Relaxed surfaces of Er2PbI2 (R-3m)

Miller indices refer to the conventional cell with roughly a = 4.3 Å, c = 30.8 Å. A slab's termination, or an adsorbate's site, needn't be the most stable one. Unless it was free, the lattice is the bulk crystal's, which may come from another functional.

A (0001) slab (4 Er, 4 I and 2 Pb atoms), relaxed in r2SCAN+rVV10:
10
Lattice="4.295 0 0 -2.1475 3.7196 0 0 0 32.5968" pbc="T T F"
I 0 0 7.408
Er 2.147 1.24 9.33
Pb 0 2.48 11.009
Er 0 0 12.687
I 2.147 1.24 14.606
I 0 2.48 17.991
Er 0 0 19.91
Pb 2.147 1.24 21.587
Er 0 2.48 23.267
I 0 0 25.189

A (0001) slab (6 Er, 6 I and 3 Pb atoms), relaxed in r2SCAN+rVV10 with the first 5 atoms held:
15
Lattice="4.295 0 0 -2.1475 3.7196 0 0 0 42.8336" pbc="T T F"
I 0 2.48 17.877
Er 0 0 19.757
Pb 2.147 1.24 21.417
Er 0 2.48 23.076
I 0 0 24.957
I 0 0 7.265
Er 2.147 1.24 9.189
Pb 0 2.48 10.866
Er 0 0 12.543
I 2.147 1.24 14.465
I 2.147 1.24 28.369
Er 0 2.48 30.29
Pb 0 0 31.967
Er 2.147 1.24 33.645
I 0 2.48 35.569
